Relaxed surfaces of Mg3CdFe8 (R3m)

Miller indices refer to the conventional cell with roughly a = 4.9 Å, c = 24.0 Å. A slab's termination, or an adsorbate's site, needn't be the most stable one. Unless it was free, the lattice is the bulk crystal's, which may come from another functional.

A (0001) slab (2 Cd, 16 Fe and 6 Mg atoms, net moment 41.4 μB), relaxed in r2SCAN with the first 10 atoms held:
24
Lattice="4.9795 0 0 -2.4898 4.3124 0 0 0 30.1386" pbc="T T F"
Mg 0 0 11.758
Fe 2.49 0.002 13.277
Fe 1.247 2.155 13.277
Fe 3.733 2.155 13.277
Cd 0 0 14.812
Fe 0 2.875 15.326
Mg 2.49 1.437 15.828
Fe 0 1.442 17.357
Fe -1.241 3.591 17.357
Fe 1.241 3.591 17.357
Fe 0 0 7.343
Mg 0 2.875 7.818
Fe 1.251 0.722 9.208
Fe 3.729 0.722 9.208
Fe 2.49 2.868 9.208
Mg 0 2.875 10.765
Fe 2.49 1.437 11.258
Mg 2.49 1.437 18.885
Fe 0 0 19.413
Mg 0 2.875 19.838
Fe 1.24 0.716 21.42
Fe 3.74 0.716 21.42
Fe 2.49 2.881 21.42
Cd 0 2.875 22.744

A (01-15) slab (4 Cd, 32 Fe and 12 Mg atoms, net moment 84 μB), relaxed in r2SCAN with the first 18 atoms held:
48
Lattice="4.9795 0 0 2.4898 10.8561 0 0 0 27.1" pbc="T T F"
Fe 1.249 4.863 11.23
Fe 3.731 4.863 11.23
Fe 2.49 10.286 11.219
Mg 4.98 2.292 11.832
Fe 4.98 6.86 12.032
Cd 2.49 0.579 12.236
Fe 2.49 3.441 12.84
Fe 3.736 8.856 12.837
Fe 6.223 8.856 12.837
Mg 2.49 6.29 13.446
Fe 4.98 0.012 13.654
Mg 4.98 4.576 13.85
Fe 1.241 2.008 14.462
Fe 3.739 2.008 14.462
Fe 4.98 7.431 14.45
Mg 4.98 10.293 15.063
Fe 2.49 4.005 15.264
Cd 2.49 8.58 15.468
Fe 4.98 5.722 7.346
Mg 4.98 10.244 7.51
Fe 3.739 7.705 8.026
Fe 6.22 7.705 8.026
Fe 2.49 2.26 8.088
Mg 2.49 5.195 8.651
Fe 2.49 9.681 8.848
Cd 4.98 3.377 8.994
Fe 1.241 0.845 9.564
Fe 3.739 0.845 9.564
Fe 4.98 6.299 9.604
Mg 4.98 9.143 10.253
Fe 2.49 2.866 10.391
Mg 2.49 7.435 10.637
Fe 4.98 0.6 16.085
Fe 3.727 6.011 16.051
Fe 6.232 6.011 16.051
Mg 4.98 3.436 16.64
Fe 4.98 7.985 16.939
Mg 2.49 1.745 17.036
Fe 2.49 4.571 17.67
Fe 3.724 10.009 17.726
Fe 6.235 10.009 17.726
Mg 2.49 7.459 18.248
Fe 4.98 1.215 18.45
Cd 4.98 5.659 18.647
Fe 1.254 3.163 19.218
Fe 3.725 3.163 19.218
Fe 4.98 8.634 19.197
Mg 2.49 0.655 19.754

A (10-14) slab (3 Cd, 24 Fe and 9 Mg atoms, net moment 64.2 μB), relaxed in r2SCAN with the first 16 atoms held:
36
Lattice="4.9795 0 0 0 9.9628 0 0 0 24.9395" pbc="T T F"
Fe 1.247 0 10.712
Fe 3.733 0 10.712
Fe 1.249 4.991 10.706
Fe 3.731 4.991 10.706
Cd 0 2.497 11.586
Mg 0 7.475 11.588
Fe 2.49 1.242 12.47
Fe 2.49 3.746 12.463
Fe 2.49 6.232 12.461
Fe 2.49 8.72 12.469
Mg 0 0.003 13.349
Mg 0 4.986 13.347
Fe 1.243 2.489 14.233
Fe 3.736 2.489 14.233
Fe 1.241 7.48 14.228
Fe 3.739 7.48 14.228
Fe 1.278 7.496 7.301
Fe 3.702 7.496 7.301
Mg 2.49 5.066 8.091
Cd 2.49 9.889 8.138
Fe 0 6.242 8.908
Fe 0 8.708 8.929
Fe 0 1.183 8.977
Fe 0 3.8 9.026
Mg 2.49 2.488 9.848
Mg 2.49 7.461 9.891
Mg 2.49 0.005 15.052
Cd 2.49 4.983 15.147
Fe 0 3.698 15.906
Fe 0 6.271 15.905
Fe 0 1.249 16.019
Fe 0 8.719 16.022
Mg 2.49 2.441 16.821
Mg 2.49 7.526 16.822
Fe 1.286 0.003 17.616
Fe 3.694 0.003 17.616

A (01-18) slab (5 Cd, 40 Fe and 15 Mg atoms, net moment 104.7 μB), relaxed in r2SCAN with the first 24 atoms held:
60
Lattice="4.9795 0 0 0 14.0868 0 0 0 25.5996" pbc="T T F"
Fe 2.49 0.898 10.932
Fe 0 4.412 10.93
Fe 2.49 7.933 10.924
Fe 0 11.461 10.938
Mg 0 1.772 12.175
Mg 2.49 3.533 12.176
Fe 1.243 6.17 12.171
Fe 3.736 6.17 12.171
Cd 0 8.818 12.179
Mg 2.49 10.578 12.177
Fe 1.241 13.219 12.182
Fe 3.739 13.219 12.182
Fe 2.49 0.892 13.421
Fe 0 4.412 13.415
Fe 2.49 7.941 13.428
Fe 0 11.465 13.423
Mg 0 0.013 14.666
Fe 1.247 2.65 14.662
Fe 3.733 2.65 14.662
Cd 2.49 5.297 14.669
Mg 0 7.057 14.668
Fe 1.249 9.699 14.672
Fe 3.731 9.699 14.672
Mg 2.49 12.338 14.666
Cd 0 1.691 7.337
Mg 2.49 3.549 7.266
Fe 1.245 6.16 7.302
Fe 3.734 6.16 7.302
Mg 0 8.738 7.301
Mg 2.49 10.675 7.307
Fe 1.253 13.241 7.28
Fe 3.727 13.241 7.28
Fe 0 4.393 8.444
Fe 0 11.457 8.441
Fe 2.49 0.888 8.463
Fe 2.49 7.932 8.451
Fe 1.254 2.66 9.708
Fe 3.726 2.66 9.708
Mg 2.49 5.296 9.717
Mg 0 7.035 9.73
Fe 1.244 9.689 9.674
Fe 3.735 9.689 9.674
Cd 2.49 12.339 9.735
Mg 0 14.073 9.736
Fe 2.49 0.943 15.942
Fe 0 4.371 15.95
Fe 2.49 7.987 15.947
Fe 0 11.406 15.946
Mg 2.49 3.582 17.132
Fe 1.239 6.164 17.124
Fe 3.74 6.164 17.124
Mg 0 8.751 17.143
Mg 2.49 10.633 17.139
Fe 1.243 13.218 17.115
Fe 3.737 13.218 17.115
Cd 0 1.716 17.183
Fe 2.49 0.808 18.312
Fe 0 4.496 18.307
Fe 2.49 7.822 18.307
Fe 0 11.555 18.303

A (11-20) slab (5 Cd, 40 Fe and 15 Mg atoms, net moment 104.9 μB), relaxed in r2SCAN with the first 24 atoms held:
60
Lattice="8.6248 0 0 2.8749 8.1361 0 0 0 25.588" pbc="T T F"
Fe 2.154 1.53 10.921
Fe 6.466 1.53 10.929
Fe 3.593 5.586 10.926
Fe 7.905 5.586 10.923
Mg 0 0.001 12.17
Fe 4.317 1.53 12.17
Mg 8.625 3.049 12.17
Fe 2.875 3.557 12.17
Mg 5.75 4.067 12.17
Fe 10.064 5.586 12.17
Cd 5.75 7.121 12.17
Fe 8.625 7.635 12.17
Fe 2.154 1.53 13.418
Fe 6.466 1.53 13.41
Fe 3.593 5.586 13.413
Fe 7.905 5.586 13.416
Mg 4.312 0.001 14.659
Fe 8.63 1.53 14.659
Mg 4.312 3.049 14.659
Fe 7.187 3.557 14.659
Mg 1.437 4.067 14.659
Fe 5.752 5.586 14.659
Cd 10.062 7.121 14.659
Fe 4.312 7.635 14.659
Fe 4.3 1.529 7.275
Mg 8.685 3.092 7.293
Fe 2.874 3.557 7.301
Mg 5.685 4.065 7.281
Fe 10.06 5.59 7.293
Cd 5.819 7.169 7.331
Fe 8.622 7.614 7.267
Mg 11.473 8.072 7.278
Fe 2.154 1.533 8.449
Fe 6.468 1.536 8.425
Fe 3.607 5.59 8.449
Fe 7.911 5.589 8.448
Mg 4.337 0.013 9.73
Fe 8.63 1.531 9.671
Mg 4.305 3.04 9.714
Fe 7.185 3.556 9.671
Mg 1.449 4.078 9.722
Fe 5.748 5.578 9.697
Cd 10.065 7.125 9.724
Fe 4.31 7.635 9.698
Fe 2.113 1.505 15.938
Fe 3.626 5.609 15.934
Fe 7.87 5.556 15.936
Fe 6.516 1.565 15.951
Fe 4.323 1.528 17.109
Fe 2.879 3.56 17.112
Mg 5.705 4.044 17.129
Fe 10.07 5.596 17.114
Fe 8.63 7.641 17.108
Mg 11.461 8.1 17.13
Mg 8.681 3.09 17.152
Cd 5.795 7.15 17.155
Fe 2.257 1.548 18.301
Fe 6.391 1.468 18.305
Fe 3.525 5.546 18.294
Fe 7.967 5.684 18.301

A (10-17) slab (4 Cd, 32 Fe and 12 Mg atoms, net moment 84.6 μB), relaxed in r2SCAN with the first 18 atoms held:
48
Lattice="4.9795 0 0 -2.4898 12.94 0 0 0 25.3879" pbc="T T F"
Fe 0 4.801 10.742
Mg 2.49 6.234 11.256
Fe 0 2.393 11.43
Fe -1.249 8.874 11.424
Fe 1.249 8.874 11.424
Mg 0 11.504 11.597
Fe 0 0.001 12.105
Mg 2.49 1.439 12.613
Fe 1.247 4.072 12.788
Fe 3.733 4.072 12.788
Fe 2.49 10.545 12.775
Cd 0 6.713 12.949
Fe 2.49 8.154 13.453
Mg 0 9.587 13.967
Fe 2.49 5.746 14.141
Fe -1.241 12.227 14.135
Fe 1.241 12.227 14.135
Mg 0 1.917 14.308
Mg 0 7.678 7.273
Fe -1.244 10.307 7.45
Fe 1.244 10.307 7.45
Cd 2.49 12.852 7.623
Fe 2.49 1.339 8.104
Mg 0 2.902 8.576
Fe 0 11.968 8.706
Fe 1.2 5.519 8.755
Fe 3.779 5.519 8.755
Mg 2.49 8.142 8.922
Fe 0 9.554 9.356
Mg 2.49 11.023 9.945
Fe 0 7.176 10.029
Fe 1.241 0.749 10.068
Fe 3.738 0.749 10.068
Cd 2.49 3.357 10.222
Fe 2.49 3.346 14.815
Mg 0 4.805 15.271
Fe 2.49 0.958 15.483
Fe -1.252 7.443 15.56
Fe 1.252 7.443 15.56
Cd 2.49 10.061 15.718
Fe 0 11.516 16.069
Mg 0 0.042 16.643
Fe 1.233 2.677 16.789
Fe 3.746 2.677 16.789
Fe 0 9.13 16.77
Mg 2.49 5.283 17.047
Fe 0 6.605 17.443
Fe 0 4.31 18.017

A (02-21) slab (5 Cd, 40 Fe and 15 Mg atoms, net moment 105.8 μB), relaxed in r2SCAN with the first 20 atoms held:
60
Lattice="4.9795 0 0 -2.4898 16.3356 0 0 0 24.9851" pbc="T T F"
Fe 2.49 7.226 10.815
Mg 2.49 11.776 11.217
Fe 0 13.29 11.348
Fe 1.243 5.122 11.352
Fe 3.736 5.122 11.352
Cd 2.49 14.819 11.486
Fe 0 3.038 11.888
Mg 0 7.599 12.291
Fe 1.249 0.954 12.428
Fe 3.731 0.954 12.428
Fe 2.49 9.123 12.421
Mg 0 10.636 12.559
Fe 0 15.204 12.963
Mg 2.49 3.419 13.365
Fe 0 4.932 13.496
Fe -1.247 13.1 13.499
Fe 1.247 13.1 13.499
Cd 2.49 6.461 13.633
Fe 2.49 11.016 14.036
Mg 2.49 15.577 14.439
Cd 0 15.296 7.414
Fe 2.49 3.4 7.751
Mg 2.49 7.971 8.149
Fe 1.256 1.384 8.207
Fe 3.723 1.384 8.207
Fe 0 9.528 8.258
Mg 2.49 11.105 8.321
Fe 2.49 15.59 8.664
Mg 0 3.803 9.051
Fe -1.247 13.503 9.208
Fe 1.247 13.503 9.208
Fe 2.49 5.273 9.275
Cd 0 6.824 9.369
Fe 0 11.43 9.714
Mg 0 15.97 10.221
Fe 0 1.136 10.272
Fe -1.254 9.32 10.265
Fe 1.254 9.32 10.265
Mg 2.49 2.661 10.458
Fe 2.49 0.728 14.573
Fe -1.251 8.923 14.603
Fe 1.251 8.923 14.603
Mg 0 2.281 14.665
Fe 0 6.838 15.139
Mg 0 11.402 15.453
Fe 2.49 12.933 15.648
Fe 1.237 4.739 15.665
Fe 3.743 4.739 15.665
Cd 0 14.466 15.875
Fe 2.49 2.63 16.175
Mg 2.49 7.138 16.515
Fe 1.201 0.575 16.636
Fe 3.779 0.575 16.636
Fe 0 8.753 16.613
Mg 2.49 10.27 16.81
Fe 2.49 14.772 17.244
Mg 0 2.98 17.528
Fe 2.49 4.441 17.653
Fe -1.292 12.654 17.672
Fe 1.292 12.654 17.672
